Relaxed structures from a DFT study of Cl on O's site next to interstitial O in ZrO2 (P21/c)

They can include metastable forms and reference structures, such as a clean host or a free molecule. Learned potentials proposed many of the starting structures, and made any amorphous part.

A periodic cell (ClO96Zr48, charge +1), relaxed in HSE06:
145
Lattice="-4.2653 -10.3944 -5.2491 4.2653 -10.3944 5.2491 -11.1837 5.1972 5.2491" pbc="T T T"
Zr -3.403 -10.189 -3.798
O -4.883 -9.047 -2.714
O -4.442 -11.685 -2.496
O -4.491 -6.514 -2.516
O -2.383 -9.149 -2.103
O -2.594 -14.708 -1.804
O -7.752 -9.506 -1.822
O -2.628 -4.318 -1.807
Zr -6.038 -10.601 -1.519
Zr -6.077 -5.384 -1.529
Zr -3.788 -13.199 -1.094
Zr -8.956 -8.012 -1.098
Zr -3.883 -7.88 -1.075
O -2.075 -17.31 -0.798
O -2.015 -12.197 -0.831
O -7.252 -12.12 -0.82
O -2.822 -9.705 -0.838
O -12.406 -6.886 -0.791
O -7.227 -6.927 -0.799
O -2.087 -6.913 -0.69
O -0.242 -19.528 -0.125
O -5.38 -14.339 -0.119
O -0.226 -14.322 -0.102
O -10.533 -9.127 -0.121
O -5.373 -9.134 -0.07
O -0.198 -9.07 -0.117
O -10.533 -3.948 -0.119
O -5.368 -3.926 -0.116
O -0.232 -3.909 -0.111
O -4.961 -11.71 0.126
O -10.067 -6.466 0.12
O -4.933 -6.414 0.084
O -3.079 -13.838 0.835
O -8.211 -8.682 0.809
O -13.34 -3.533 0.752
O -8.206 -3.488 0.811
O -3.087 -3.407 0.821
Zr -1.342 -17.96 1.095
Zr -6.559 -12.834 1.083
Zr -1.345 -12.767 1.094
Zr -6.501 -7.597 1.113
Zr -11.634 -7.55 1.109
Zr -1.06 -7.445 1.116
Zr -11.644 -2.395 1.107
Zr -6.48 -2.389 1.091
Zr -1.341 -2.373 1.099
Zr -4.266 -15.38 1.518
Zr 0.897 -15.364 1.529
Zr -9.407 -10.178 1.523
Zr 0.91 -10.165 1.533
Cl -3.356 -8.209 1.529
Zr -9.39 -4.992 1.525
Zr -4.206 -4.95 1.527
Zr 0.956 -4.907 1.544
Zr -4.245 0.218 1.53
Zr -4.416 -10.408 1.628
O -2.534 -16.462 1.813
O -7.689 -11.287 1.83
O -2.555 -11.19 1.777
O -7.689 -6.1 1.827
O -2.334 -5.859 1.76
O -7.673 -0.87 1.792
O -2.502 -0.85 1.823
O -12.861 -6.072 1.877
O -5.836 -14.275 2.5
O -0.681 -14.247 2.505
O -5.895 -9.104 2.549
O -10.971 -9.046 2.506
O -0.656 -9.01 2.507
O -10.93 -3.876 2.498
O -5.804 -3.86 2.497
O -0.628 -3.803 2.529
O -5.815 1.337 2.501
O -5.365 -16.934 2.736
O -10.501 -11.733 2.741
O -0.242 -11.716 2.731
O -5.368 -6.535 2.736
O -0.111 -6.495 2.746
O -10.518 -1.341 2.737
O -5.355 -1.329 2.731
O -5.416 -11.792 2.759
O -10.513 -6.524 2.758
O -8.645 -14.698 3.391
O -3.539 -14.748 3.438
O -8.677 -9.526 3.443
O 1.65 -9.515 3.429
O -8.623 -4.324 3.421
O -3.508 -4.335 3.441
O -8.65 0.876 3.428
Zr -6.938 -15.81 3.708
Zr -12.062 -10.611 3.727
Zr -1.82 -10.612 3.749
O -3.666 -9.767 3.653
Zr -12.055 -5.412 3.742
Zr -6.915 -5.436 3.719
Zr -1.773 -5.394 3.717
Zr -12.089 -0.205 3.719
Zr -6.922 -0.205 3.712
Zr -6.978 -10.609 3.76
Zr -9.843 -13.221 4.138
Zr 0.443 -13.187 4.144
Zr -9.786 -2.821 4.112
Zr -4.714 -2.812 4.134
Zr -9.84 2.378 4.137
Zr -4.699 -13.244 4.18
Zr -9.846 -8.011 4.158
Zr -4.69 -8.049 4.153
Zr 0.47 -8.015 4.171
O -2.926 -12.214 4.406
O 2.17 -12.107 4.439
O -2.947 -6.963 4.383
O -8.088 -1.725 4.425
O -8.15 -12.109 4.476
O -8.127 -6.921 4.452
O -1.119 -9.135 5.129
O -6.274 -3.946 5.124
O -6.288 -9.142 5.161
O -10.843 -1.189 5.337
O -10.957 3.937 5.344
O -10.946 -11.658 5.374
O -5.813 -11.675 5.375
O -0.658 -11.643 5.362
O -5.796 -6.481 5.354
O -0.648 -6.466 5.358
O -10.945 -6.425 5.371
O -5.791 -1.262 5.36
O -3.972 -3.497 6.026
O -9.076 1.755 6.044
O -9.089 -8.684 6.059
O 1.216 -8.676 6.053
O -3.973 -8.628 6.088
O -9.092 -3.453 6.056
Zr -7.37 -7.589 6.343
Zr -2.23 -7.582 6.338
Zr -7.366 -2.375 6.344
Zr -5.133 -10.182 6.77
Zr -5.153 -4.999 6.765
O -3.412 -6.069 7.047
O -8.596 -11.312 7.113
O -8.571 -6.077 7.066
O -8.535 -0.852 7.064
O -6.714 -3.866 7.748
O -6.719 -9.071 7.768
O -6.245 -6.541 7.978
Zr -7.826 -5.421 8.952

A periodic cell (ClO96Zr48, charge -1), relaxed in HSE06:
145
Lattice="-4.2653 -10.3944 -5.2491 4.2653 -10.3944 5.2491 -11.1837 5.1972 5.2491" pbc="T T T"
Zr -3.371 -10.159 -3.699
O -4.957 -9.053 -2.719
O -4.486 -11.737 -2.489
O -4.455 -6.516 -2.523
O -2.558 -4.23 -1.893
O -2.588 -14.694 -1.837
O -7.812 -9.608 -1.836
O -2.633 -9.505 -1.819
Zr -6.062 -10.636 -1.515
Zr -6.052 -5.448 -1.515
Zr -8.929 -8.044 -1.157
Zr -3.817 -13.228 -1.089
Zr -3.836 -7.994 -1.089
O -7.11 -7.166 -1.014
O -2.076 -17.262 -0.783
O -7.246 -12.134 -0.795
O -2.133 -12.099 -0.79
O -12.396 -6.906 -0.799
O -2.093 -6.896 -0.809
O -0.233 -19.5 -0.085
O -5.386 -14.34 -0.114
O -0.207 -14.299 -0.137
O -5.37 -9.179 -0.079
O -10.54 -9.131 -0.149
O -0.213 -9.12 -0.141
O -10.614 -3.919 -0.134
O -5.309 -3.906 -0.148
O -0.224 -3.939 -0.108
O -4.92 -11.686 0.127
O -4.872 -6.51 0.112
O -10.064 -6.442 0.118
O -8.199 -8.77 0.706
O -3.057 -13.884 0.798
O -3.028 -8.706 0.784
O -13.369 -3.467 0.801
O -3.011 -3.539 0.791
Cl -7.295 -5.419 0.898
O -8.449 -3.188 0.872
Zr -1.332 -17.939 1.112
Zr -6.498 -12.783 1.098
Zr -1.304 -12.802 1.074
Zr -6.513 -7.736 1.133
Zr -11.642 -7.579 1.095
Zr -1.325 -7.594 1.085
Zr -6.531 -2.351 1.111
Zr -1.341 -2.391 1.129
Zr -11.685 -2.312 1.081
Zr -4.251 -15.365 1.531
Zr 0.91 -15.302 1.462
Zr -9.423 -10.199 1.509
Zr -4.206 -10.212 1.526
Zr 0.942 -10.218 1.52
Zr -4.255 -4.998 1.523
Zr 0.914 -4.993 1.534
Zr -9.641 -4.869 1.495
Zr -4.243 0.206 1.511
O -2.523 -16.432 1.813
O -7.684 -11.292 1.819
O -2.515 -11.302 1.828
O -12.853 -6.082 1.828
O -2.528 -6.108 1.828
O -7.662 -0.806 1.801
O -2.545 -0.913 1.856
O -5.834 -14.261 2.508
O -0.659 -14.268 2.488
O -5.772 -9.115 2.521
O -0.633 -9.084 2.477
O -10.937 -9.023 2.453
O -0.658 -3.884 2.522
O -11.066 -3.794 2.508
O -5.795 -3.815 2.525
O -5.813 1.343 2.477
O -5.364 -16.926 2.73
O -10.513 -11.733 2.733
O -5.358 -11.736 2.741
O -5.339 -6.522 2.739
O -0.199 -6.543 2.738
O -10.554 -6.438 2.725
O -10.509 -1.308 2.738
O -5.384 -1.329 2.739
O -0.204 -11.741 2.754
O -7.864 -7.177 2.761
O -8.662 -4.323 3.282
O -8.657 -14.701 3.409
O -8.683 -9.591 3.424
O -3.465 -9.507 3.42
O 1.687 -9.454 3.419
O -3.483 -4.316 3.414
O -8.645 0.9 3.421
O -3.517 -14.716 3.459
Zr -6.947 -15.819 3.694
Zr -12.034 -10.559 3.732
Zr -6.939 -10.603 3.716
Zr -1.756 -10.615 3.712
Zr -6.995 -5.519 3.717
Zr -1.782 -5.424 3.713
Zr -12.083 -0.21 3.724
Zr -6.933 -0.206 3.717
Zr -12.127 -5.426 3.761
Zr -9.517 -7.828 4.023
Zr -9.857 -13.209 4.149
Zr -4.691 -8.017 4.145
Zr 0.491 -8 4.149
Zr -9.832 -2.822 4.13
Zr -4.713 -2.84 4.142
Zr -4.699 -13.175 4.151
Zr 0.477 -13.212 4.156
Zr -9.84 2.378 4.168
O -8.145 -12.112 4.435
O -2.963 -12.122 4.431
O -8.127 -1.722 4.428
O -2.979 -6.907 4.452
O 2.133 -12.047 4.581
O -8.351 -6.403 4.954
O -6.288 -9.083 5.119
O -1.094 -9.119 5.107
O -6.269 -3.957 5.142
O -5.854 -11.59 5.342
O -0.675 -11.653 5.38
O -10.932 -11.635 5.36
O -5.824 -6.491 5.364
O -0.648 -6.454 5.366
O -10.998 -6.443 5.37
O -10.935 -1.273 5.362
O -5.813 -1.28 5.362
O -10.948 3.934 5.396
O -9.009 -8.669 5.935
O -3.942 -8.672 6.035
O -9.057 -3.536 6.002
O -3.942 -3.503 6.041
O -9.083 1.708 6.045
O 1.223 -8.672 6.061
Zr -2.216 -7.574 6.329
Zr -7.375 -2.396 6.342
Zr -7.377 -7.516 6.438
Zr -5.148 -10.147 6.768
Zr -5.148 -4.969 6.768
O -8.573 -11.237 7.064
O -3.434 -6.095 7.069
O -8.561 -0.893 7.067
O -8.67 -6.221 7.353
O -6.693 -9.044 7.781
O -6.721 -3.866 7.763
O -6.241 -6.506 8.024
Zr -7.827 -5.418 9.048

A periodic cell (ClO96Zr48, charge -2, net moment 1 μB), relaxed in HSE06:
145
Lattice="-4.2653 -10.3944 -5.2491 4.2653 -10.3944 5.2491 -11.1837 5.1972 5.2491" pbc="T T T"
Zr -3.366 -10.159 -3.69
O -4.967 -9.052 -2.716
O -4.498 -11.746 -2.488
O -4.451 -6.521 -2.517
O -2.558 -4.235 -1.885
O -2.594 -14.703 -1.831
O -7.818 -9.603 -1.822
O -2.671 -9.544 -1.786
Zr -6.066 -10.633 -1.515
Zr -6.054 -5.453 -1.509
Zr -3.813 -13.225 -1.09
Zr -8.942 -8.026 -1.146
Zr -3.834 -8.002 -1.085
O -7.114 -7.16 -1.01
O -2.074 -17.265 -0.782
O -7.246 -12.135 -0.798
O -2.132 -12.119 -0.79
O -12.421 -6.896 -0.798
O -2.095 -6.906 -0.805
O -0.239 -19.499 -0.081
O -5.386 -14.34 -0.122
O -0.206 -14.307 -0.13
O -5.376 -9.18 -0.073
O -10.541 -9.132 -0.149
O -0.216 -9.127 -0.091
O -5.318 -3.914 -0.147
O -0.229 -3.939 -0.109
O -4.921 -11.685 0.125
O -4.884 -6.508 0.117
O -10.102 -6.433 0.087
O -8.215 -8.742 0.728
O -3.061 -13.881 0.805
O -3.041 -8.69 0.802
O -13.37 -3.484 0.805
O -3.022 -3.532 0.796
O -8.386 -3.158 0.827
Cl -7.359 -5.453 0.942
Zr -1.327 -17.941 1.115
Zr -6.496 -12.784 1.095
Zr -1.301 -12.807 1.072
Zr -6.508 -7.742 1.147
Zr -11.631 -7.565 1.094
Zr -1.328 -7.595 1.095
Zr -11.63 -2.358 1.09
Zr -1.345 -2.392 1.129
Zr -6.531 -2.346 1.091
Zr -4.248 -15.369 1.525
Zr 0.931 -15.311 1.465
Zr -9.427 -10.2 1.513
Zr -4.204 -10.215 1.529
Zr 0.944 -10.22 1.524
Zr -4.267 -4.997 1.525
Zr 0.916 -4.988 1.533
Zr -9.677 -4.773 1.507
Zr -4.249 0.212 1.521
O -2.516 -16.433 1.812
O -7.68 -11.286 1.814
O -2.504 -11.287 1.815
O -12.855 -6.088 1.834
O -2.528 -6.097 1.825
O -7.648 -0.781 1.795
O -2.549 -0.905 1.855
O -10.951 -9.041 2.447
O -5.821 -14.265 2.486
O -0.65 -14.271 2.491
O -5.763 -9.121 2.526
O -0.631 -9.079 2.494
O -0.658 -3.886 2.517
O -5.802 -3.815 2.52
O -5.816 1.354 2.484
O -11.205 -3.81 2.611
O -5.358 -16.924 2.719
O -10.514 -11.74 2.735
O -5.356 -11.736 2.733
O -10.548 -6.474 2.728
O -5.326 -6.514 2.738
O -0.202 -6.545 2.74
O -10.483 -1.298 2.748
O -5.38 -1.324 2.745
O -0.199 -11.742 2.752
O -7.794 -7.247 2.849
O -8.672 -4.273 3.288
O -8.663 -14.702 3.403
O -8.704 -9.612 3.432
O -3.463 -9.504 3.425
O 1.684 -9.46 3.43
O -3.487 -4.313 3.415
O -8.646 0.905 3.422
O -3.512 -14.727 3.455
Zr -6.941 -15.818 3.7
Zr -12.027 -10.557 3.733
Zr -6.948 -10.613 3.726
Zr -1.747 -10.605 3.709
Zr -7.017 -5.509 3.706
Zr -1.785 -5.421 3.71
Zr -12.084 -0.219 3.714
Zr -6.938 -0.207 3.718
Zr -12.106 -5.428 3.764
Zr -9.506 -7.821 4.019
Zr -4.683 -13.176 4.139
Zr -4.702 -8.014 4.144
Zr -9.854 -2.815 4.148
Zr -4.719 -2.838 4.139
Zr -9.844 -13.211 4.163
Zr 0.473 -13.213 4.156
Zr 0.492 -7.998 4.154
Zr -9.842 2.378 4.171
O -8.145 -12.11 4.44
O -2.94 -12.113 4.398
O -2.98 -6.906 4.447
O -8.134 -1.711 4.44
O 2.134 -12.054 4.579
O -8.378 -6.358 4.966
O -6.386 -14.278 5.054
O -6.293 -9.086 5.121
O -1.096 -9.114 5.117
O -6.271 -3.955 5.141
O -5.829 -11.587 5.335
O -10.93 -11.638 5.365
O -0.659 -11.644 5.374
O -5.834 -6.488 5.36
O -0.649 -6.453 5.361
O -10.999 -6.446 5.375
O -10.944 -1.271 5.368
O -5.812 -1.282 5.365
O -10.954 3.936 5.4
O -9.005 -8.66 5.938
O -3.95 -8.66 6.036
O -9.059 -3.529 6.018
O -3.944 -3.499 6.041
O -9.085 1.707 6.047
O 1.22 -8.667 6.068
Zr -2.221 -7.571 6.328
Zr -7.376 -2.395 6.346
Zr -7.377 -7.507 6.435
Zr -5.149 -10.149 6.766
Zr -5.15 -4.966 6.77
O -8.55 -11.235 7.065
O -3.435 -6.091 7.064
O -8.565 -0.895 7.072
O -8.669 -6.226 7.363
O -6.695 -9.037 7.778
O -6.727 -3.869 7.765
O -6.242 -6.504 8.022
Zr -7.824 -5.417 9.053

A periodic cell (ClO96Zr48, charge +1), relaxed in DD-r2SCAN (20.6% exact exchange):
145
Lattice="-4.2734 -10.3983 -5.2344 4.2734 -10.3983 5.2344 -11.1317 5.1992 5.2344" pbc="T T T"
Zr -3.408 -10.2 -3.786
O -4.886 -9.052 -2.696
O -4.43 -11.692 -2.49
O -4.482 -6.522 -2.509
O -2.392 -9.167 -2.085
O -2.611 -14.736 -1.776
O -7.756 -9.537 -1.792
O -2.645 -4.343 -1.778
Zr -6.027 -10.602 -1.511
Zr -6.065 -5.383 -1.519
Zr -3.782 -13.198 -1.087
Zr -8.936 -8.01 -1.093
Zr -3.877 -7.885 -1.071
O -2.055 -17.342 -0.812
O -7.217 -12.15 -0.837
O -2.001 -12.217 -0.841
O -2.828 -9.724 -0.816
O -7.191 -6.958 -0.816
O -12.357 -6.914 -0.806
O -2.077 -6.933 -0.693
O -0.251 -19.538 -0.115
O -5.371 -14.346 -0.109
O -0.235 -14.33 -0.092
O -10.512 -9.133 -0.112
O -5.363 -9.139 -0.06
O -0.205 -9.078 -0.111
O -10.51 -3.952 -0.111
O -5.36 -3.932 -0.105
O -0.24 -3.915 -0.102
O -4.942 -11.711 0.122
O -10.031 -6.467 0.116
O -4.914 -6.416 0.085
O -8.204 -8.659 0.831
O -13.314 -3.517 0.767
O -8.198 -3.461 0.834
O -3.093 -3.387 0.845
O -3.084 -13.819 0.858
Zr -1.333 -17.973 1.096
Zr -6.533 -12.844 1.084
Zr -1.338 -12.776 1.097
Zr -11.595 -7.56 1.108
Zr -6.481 -7.604 1.116
Zr -1.051 -7.456 1.115
Zr -11.606 -2.403 1.105
Zr -6.457 -2.395 1.092
Zr -1.333 -2.381 1.1
Zr -4.248 -15.392 1.517
Zr 0.897 -15.375 1.528
Zr -9.376 -10.188 1.521
Zr 0.911 -10.176 1.532
Cl -3.345 -8.205 1.548
Zr -9.36 -4.998 1.521
Zr -4.19 -4.959 1.527
Zr 0.957 -4.915 1.541
Zr -4.229 0.211 1.528
Zr -4.394 -10.412 1.619
O -2.31 -5.848 1.744
O -2.502 -16.443 1.791
O -7.643 -11.267 1.805
O -2.528 -11.173 1.76
O -7.643 -6.074 1.802
O -7.626 -0.847 1.769
O -2.469 -0.826 1.799
O -12.805 -6.06 1.857
O -5.816 -14.279 2.501
O -0.677 -14.252 2.509
O -5.872 -9.105 2.549
O -10.938 -9.048 2.509
O -0.651 -9.015 2.51
O -10.897 -3.876 2.498
O -5.786 -3.86 2.5
O -0.624 -3.804 2.532
O -5.795 1.339 2.504
O -5.333 -16.944 2.725
O -5.385 -11.8 2.747
O -10.455 -11.74 2.73
O -0.225 -11.723 2.721
O -10.466 -6.528 2.747
O -5.341 -6.537 2.729
O -0.095 -6.502 2.735
O -10.472 -1.344 2.726
O -5.323 -1.333 2.72
O -8.625 -14.729 3.404
O 1.641 -9.545 3.444
O -8.606 -4.351 3.436
O -8.629 0.851 3.439
O -3.535 -14.781 3.456
O -8.658 -9.554 3.457
O -3.502 -4.362 3.455
Zr -6.903 -15.812 3.701
Zr -12.013 -10.611 3.721
Zr -1.801 -10.61 3.742
O -3.655 -9.788 3.667
Zr -12.006 -5.412 3.734
Zr -6.881 -5.433 3.713
Zr -1.753 -5.393 3.711
Zr -12.042 -0.202 3.714
Zr -6.887 -0.201 3.705
Zr -6.942 -10.609 3.753
Zr -9.802 -13.222 4.128
Zr 0.456 -13.188 4.136
Zr -9.804 -8.011 4.149
Zr -4.661 -8.046 4.144
Zr -9.744 -2.818 4.1
Zr -4.686 -2.809 4.125
Zr -9.798 2.381 4.127
Zr -4.669 -13.243 4.169
Zr 0.484 -8.015 4.163
O -2.883 -12.242 4.374
O -8.092 -12.138 4.444
O 2.196 -12.138 4.41
O -2.907 -6.984 4.361
O -8.071 -6.949 4.421
O -8.031 -1.752 4.395
O -1.103 -9.14 5.125
O -6.245 -3.95 5.119
O -6.257 -9.148 5.153
O -0.629 -11.645 5.343
O -5.754 -6.483 5.337
O -0.619 -6.466 5.34
O -5.748 -1.261 5.342
O -10.787 -1.191 5.319
O -10.9 3.938 5.326
O -10.887 -11.661 5.357
O -5.771 -11.678 5.356
O -10.888 -6.428 5.354
O -3.957 -3.472 6.034
O -9.045 1.776 6.049
O -9.057 -8.666 6.065
O 1.217 -8.655 6.061
O -3.955 -8.609 6.092
O -9.064 -3.429 6.064
Zr -7.324 -7.598 6.329
Zr -2.198 -7.589 6.324
Zr -7.321 -2.382 6.33
Zr -5.113 -5.007 6.748
Zr -5.092 -10.191 6.751
O -8.503 -6.057 7.028
O -3.358 -6.047 7.01
O -8.468 -0.829 7.028
O -8.533 -11.301 7.08
O -6.673 -3.867 7.736
O -6.677 -9.075 7.754
O -6.191 -6.548 7.953
Zr -7.769 -5.42 8.931

A periodic cell (ClO96Zr48, charge -1), relaxed in DD-r2SCAN (20.6% exact exchange):
145
Lattice="-4.2734 -10.3983 -5.2344 4.2734 -10.3983 5.2344 -11.1317 5.1992 5.2344" pbc="T T T"
Zr -3.381 -10.172 -3.691
O -4.964 -9.059 -2.706
O -4.48 -11.748 -2.489
O -4.446 -6.523 -2.523
O -2.575 -4.254 -1.871
O -2.608 -14.728 -1.815
O -7.82 -9.638 -1.81
O -2.654 -9.537 -1.796
Zr -6.054 -10.638 -1.511
Zr -6.043 -5.447 -1.517
Zr -8.909 -8.042 -1.156
Zr -3.816 -13.234 -1.089
Zr -3.832 -7.997 -1.089
O -7.081 -7.183 -1.038
O -2.061 -17.296 -0.8
O -7.215 -12.168 -0.816
O -2.119 -12.132 -0.811
O -12.352 -6.937 -0.82
O -2.079 -6.925 -0.827
O -0.243 -19.514 -0.078
O -5.383 -14.353 -0.109
O -0.215 -14.313 -0.132
O -5.364 -9.189 -0.075
O -10.52 -9.139 -0.144
O -0.219 -9.134 -0.139
O -10.598 -3.924 -0.132
O -5.306 -3.912 -0.143
O -0.235 -3.948 -0.102
O -4.904 -11.693 0.119
O -4.859 -6.513 0.105
O -10.036 -6.446 0.106
O -8.19 -8.748 0.715
O -3.066 -13.872 0.81
O -3.035 -8.693 0.799
O -3.022 -3.522 0.813
O -13.348 -3.449 0.816
Cl -7.286 -5.44 0.895
O -8.433 -3.188 0.876
Zr -1.329 -17.956 1.11
Zr -6.48 -12.796 1.093
Zr -1.301 -12.818 1.069
Zr -6.487 -7.75 1.133
Zr -11.607 -7.592 1.089
Zr -1.317 -7.611 1.082
Zr -6.512 -2.367 1.104
Zr -1.336 -2.401 1.129
Zr -11.651 -2.32 1.075
Zr -4.239 -15.38 1.522
Zr 0.908 -15.319 1.457
Zr -9.394 -10.207 1.502
Zr -4.192 -10.228 1.519
Zr 0.951 -10.241 1.51
Zr -4.241 -5.01 1.519
Zr 0.912 -5.006 1.527
Zr -9.622 -4.875 1.487
Zr -4.231 0.196 1.507
O -2.496 -16.419 1.785
O -7.643 -11.271 1.79
O -2.488 -11.29 1.802
O -12.793 -6.064 1.799
O -2.501 -6.095 1.803
O -2.518 -0.891 1.833
O -7.623 -0.794 1.775
O -5.819 -14.268 2.504
O -0.659 -14.279 2.487
O -5.75 -9.124 2.517
O -0.627 -9.096 2.471
O -10.908 -9.028 2.452
O -0.657 -3.89 2.521
O -11.04 -3.798 2.505
O -5.784 -3.826 2.522
O -5.798 1.341 2.475
O -5.336 -16.938 2.713
O -0.191 -11.756 2.739
O -10.469 -11.745 2.717
O -5.332 -11.746 2.725
O -0.185 -6.556 2.722
O -5.309 -6.532 2.722
O -10.509 -6.446 2.711
O -10.466 -1.316 2.722
O -5.356 -1.34 2.721
O -7.814 -7.204 2.785
O -8.638 -4.337 3.273
O -8.64 -14.733 3.417
O -8.666 -9.612 3.428
O -3.46 -9.538 3.428
O 1.679 -9.484 3.426
O -3.482 -4.348 3.425
O -8.627 0.87 3.429
O -3.511 -14.742 3.457
Zr -6.918 -15.825 3.681
Zr -11.987 -10.564 3.719
Zr -6.913 -10.603 3.704
Zr -1.738 -10.62 3.7
Zr -6.967 -5.518 3.709
Zr -12.081 -5.43 3.75
Zr -1.765 -5.428 3.702
Zr -12.037 -0.21 3.713
Zr -6.9 -0.207 3.704
Zr -9.482 -7.828 4.019
Zr -9.82 -13.214 4.135
Zr -4.675 -13.18 4.134
Zr 0.486 -13.215 4.146
Zr -4.667 -8.021 4.131
Zr 0.502 -8.006 4.133
Zr -9.791 -2.823 4.115
Zr -4.689 -2.841 4.127
Zr -9.8 2.377 4.155
O -2.927 -12.154 4.398
O -8.094 -12.141 4.401
O -2.941 -6.939 4.419
O -8.075 -1.747 4.397
O 2.153 -12.076 4.562
O -8.325 -6.388 4.954
O -6.265 -9.091 5.107
O -1.081 -9.13 5.097
O -6.241 -3.966 5.131
O -10.878 -11.643 5.337
O -5.814 -11.597 5.318
O -10.947 -6.456 5.346
O -5.787 -6.497 5.341
O -0.623 -6.46 5.342
O -10.879 -1.279 5.339
O -5.772 -1.282 5.338
O -0.65 -11.661 5.357
O -10.89 3.932 5.375
O -8.974 -8.664 5.93
O -3.929 -8.657 6.036
O -9.02 -3.53 5.997
O -3.932 -3.481 6.045
O -9.054 1.725 6.045
O 1.222 -8.659 6.063
Zr -2.188 -7.588 6.308
Zr -7.331 -2.406 6.323
Zr -7.333 -7.527 6.419
Zr -5.111 -10.162 6.747
Zr -5.113 -4.98 6.748
O -8.509 -11.225 7.026
O -3.385 -6.078 7.026
O -8.499 -0.879 7.026
O -8.616 -6.232 7.341
O -6.685 -3.873 7.746
O -6.654 -9.05 7.764
O -6.187 -6.515 7.994
Zr -7.771 -5.423 9.027

A periodic cell (ClO96Zr48, charge -2, net moment 1 μB), relaxed in DD-r2SCAN (20.6% exact exchange):
145
Lattice="-4.2734 -10.3983 -5.2344 4.2734 -10.3983 5.2344 -11.1317 5.1992 5.2344" pbc="T T T"
Zr -3.375 -10.171 -3.684
O -4.973 -9.057 -2.707
O -4.492 -11.755 -2.491
O -4.442 -6.527 -2.52
O -2.574 -4.26 -1.867
O -2.613 -14.737 -1.811
O -7.825 -9.631 -1.8
O -2.691 -9.573 -1.766
Zr -6.059 -10.634 -1.514
Zr -6.045 -5.451 -1.514
Zr -3.812 -13.23 -1.093
Zr -8.923 -8.023 -1.148
Zr -3.83 -8.004 -1.087
O -7.087 -7.178 -1.038
O -2.059 -17.298 -0.802
O -7.216 -12.168 -0.822
O -2.119 -12.151 -0.813
O -12.377 -6.925 -0.822
O -2.08 -6.934 -0.825
O -0.247 -19.512 -0.077
O -5.383 -14.352 -0.121
O -0.212 -14.318 -0.131
O -5.371 -9.189 -0.072
O -10.522 -9.142 -0.147
O -0.222 -9.141 -0.09
O -5.311 -3.918 -0.146
O -0.24 -3.947 -0.106
O -4.905 -11.691 0.114
O -4.87 -6.511 0.107
O -10.073 -6.44 0.072
O -8.206 -8.722 0.732
O -3.07 -13.868 0.814
O -3.048 -8.676 0.815
O -13.346 -3.466 0.816
O -3.031 -3.514 0.814
O -8.366 -3.155 0.825
Cl -7.342 -5.468 0.929
Zr -1.324 -17.956 1.109
Zr -6.477 -12.796 1.087
Zr -1.299 -12.822 1.065
Zr -6.484 -7.753 1.143
Zr -11.596 -7.577 1.087
Zr -1.321 -7.61 1.09
Zr -11.595 -2.367 1.082
Zr -6.51 -2.36 1.081
Zr -1.34 -2.4 1.126
Zr -4.236 -15.383 1.512
Zr 0.929 -15.329 1.457
Zr -9.398 -10.206 1.502
Zr -4.191 -10.229 1.519
Zr 0.953 -10.243 1.511
Zr -4.252 -5.009 1.517
Zr 0.914 -4.999 1.524
Zr -9.653 -4.782 1.498
Zr -4.236 0.203 1.514
O -2.489 -16.419 1.78
O -7.639 -11.266 1.783
O -2.476 -11.274 1.785
O -12.798 -6.069 1.803
O -2.502 -6.083 1.797
O -2.521 -0.883 1.828
O -7.607 -0.768 1.765
O -10.921 -9.046 2.443
O -5.805 -14.271 2.477
O -0.649 -14.281 2.485
O -5.743 -9.128 2.518
O -0.625 -9.089 2.486
O -0.657 -3.891 2.512
O -5.788 -3.823 2.512
O -5.8 1.353 2.479
O -11.177 -3.807 2.607
O -5.33 -16.934 2.697
O -10.47 -11.751 2.716
O -0.186 -11.756 2.734
O -5.33 -11.745 2.715
O -0.188 -6.555 2.722
O -10.511 -6.484 2.716
O -5.299 -6.524 2.719
O -10.439 -1.307 2.728
O -5.351 -1.333 2.725
O -7.755 -7.262 2.859
O -8.645 -4.284 3.278
O -3.505 -14.752 3.448
O -8.645 -14.732 3.407
O -8.683 -9.628 3.432
O -3.459 -9.535 3.43
O 1.676 -9.49 3.434
O -3.485 -4.343 3.423
O -8.627 0.877 3.426
Zr -6.91 -15.823 3.683
Zr -11.981 -10.562 3.717
Zr -6.92 -10.612 3.71
Zr -1.729 -10.609 3.694
Zr -6.99 -5.508 3.696
Zr -1.768 -5.424 3.696
Zr -12.036 -0.219 3.7
Zr -6.905 -0.207 3.702
Zr -12.062 -5.43 3.751
Zr -9.478 -7.823 4.012
Zr -9.806 -13.215 4.146
Zr -4.658 -13.181 4.119
Zr 0.484 -13.215 4.142
Zr -4.677 -8.017 4.126
Zr 0.503 -8.003 4.136
Zr -9.814 -2.816 4.132
Zr -4.695 -2.839 4.121
Zr -9.802 2.378 4.154
O -8.096 -12.135 4.404
O -2.901 -12.145 4.359
O -2.943 -6.938 4.41
O -8.083 -1.733 4.407
O 2.156 -12.082 4.556
O -6.357 -14.29 5.033
O -8.351 -6.346 4.96
O -6.268 -9.093 5.106
O -1.084 -9.124 5.103
O -6.243 -3.963 5.127
O -0.633 -11.65 5.349
O -10.876 -11.645 5.339
O -5.79 -11.594 5.309
O -5.798 -6.493 5.333
O -0.624 -6.458 5.333
O -10.889 -1.275 5.343
O -5.77 -1.283 5.338
O -10.948 -6.46 5.35
O -10.895 3.934 5.377
O -8.97 -8.657 5.931
O -3.937 -8.645 6.034
O -9.022 -3.522 6.011
O -3.933 -3.477 6.041
O -9.054 1.724 6.044
O 1.219 -8.653 6.067
Zr -2.192 -7.584 6.304
Zr -7.331 -2.404 6.323
Zr -7.333 -7.519 6.413
Zr -5.111 -10.163 6.742
Zr -5.114 -4.977 6.746
O -8.487 -11.228 7.025
O -3.386 -6.074 7.016
O -8.502 -0.881 7.03
O -8.613 -6.235 7.346
O -6.69 -3.875 7.744
O -6.655 -9.044 7.758
O -6.187 -6.512 7.989
Zr -7.767 -5.421 9.028
